Relaxed surfaces of MgZr3N4 (Pm-3m)

Miller indices refer to the conventional cell with roughly a = 4.5 Å. A slab's termination, or an adsorbate's site, needn't be the most stable one. Unless it was free, the lattice is the bulk crystal's, which may come from another functional.

A (100) slab with MgN2Zr beyond the crystal's formula (Mg3N10Zr7), relaxed in r2SCAN:
20
Lattice="4.538 0 0 0 4.538 0 0 0 24.0761" pbc="T T F"
N 2.269 0 7.542
N 0 2.269 7.542
Mg 0 0 7.557
Zr 2.269 2.269 7.566
N 2.269 2.269 9.691
N 0 0 9.817
Zr 2.269 0 9.8
Zr 0 2.269 9.8
Mg 0 0 12.038
N 2.269 0 12.038
N 0 2.269 12.038
Zr 2.269 2.269 12.038
N 0 0 14.259
Zr 2.269 0 14.276
Zr 0 2.269 14.276
N 2.269 2.269 14.385
Mg 0 0 16.519
N 2.269 0 16.534
N 0 2.269 16.534
Zr 2.269 2.269 16.51

A (100) slab with N2Zr2 beyond the crystal's formula (Mg2N10Zr8), relaxed in r2SCAN:
20
Lattice="4.538 0 0 0 4.538 0 0 0 24.0761" pbc="T T F"
N 2.269 2.269 7.421
N 0 0 7.52
Zr 2.269 0 7.618
Zr 0 2.269 7.618
Zr 2.269 2.269 9.749
Mg 0 0 9.793
N 2.269 0 9.77
N 0 2.269 9.77
N 0 0 12.038
Zr 2.269 0 12.038
Zr 0 2.269 12.038
N 2.269 2.269 12.038
Mg 0 0 14.283
N 2.269 0 14.306
N 0 2.269 14.306
Zr 2.269 2.269 14.327
Zr 2.269 0 16.458
Zr 0 2.269 16.458
N 0 0 16.556
N 2.269 2.269 16.655

A (100) slab with N12Zr10 beyond the crystal's formula (Mg2N20Zr16), relaxed in r2SCAN:
38
Lattice="6.4177 0 0 0 6.4177 0 0 0 24.0761" pbc="T T F"
N 0 0 7.29
N 3.209 3.209 7.418
N 3.209 0 7.569
N 0 3.209 7.569
Zr 1.586 1.586 7.662
Zr 4.831 1.586 7.662
Zr 1.586 4.831 7.662
Zr 4.831 4.831 7.662
N 1.659 1.659 9.717
N 4.759 1.659 9.717
N 1.659 4.759 9.717
N 4.759 4.759 9.717
Zr 3.209 0 9.84
Zr 0 3.209 9.84
Mg 3.209 3.209 9.789
N 3.209 3.209 11.943
N 3.209 0 12.038
Zr 1.604 1.604 12.038
Zr 4.813 1.604 12.038
N 0 3.209 12.038
Zr 1.604 4.813 12.038
Zr 4.813 4.813 12.038
N 0 0 12.133
Zr 3.209 0 14.236
Zr 0 3.209 14.236
Mg 0 0 14.287
N 1.55 1.55 14.359
N 4.867 1.55 14.359
N 1.55 4.867 14.359
N 4.867 4.867 14.359
Zr 1.623 1.623 16.414
Zr 4.795 1.623 16.414
Zr 1.623 4.795 16.414
Zr 4.795 4.795 16.414
N 3.209 0 16.507
N 0 3.209 16.507
N 0 0 16.658
N 3.209 3.209 16.786
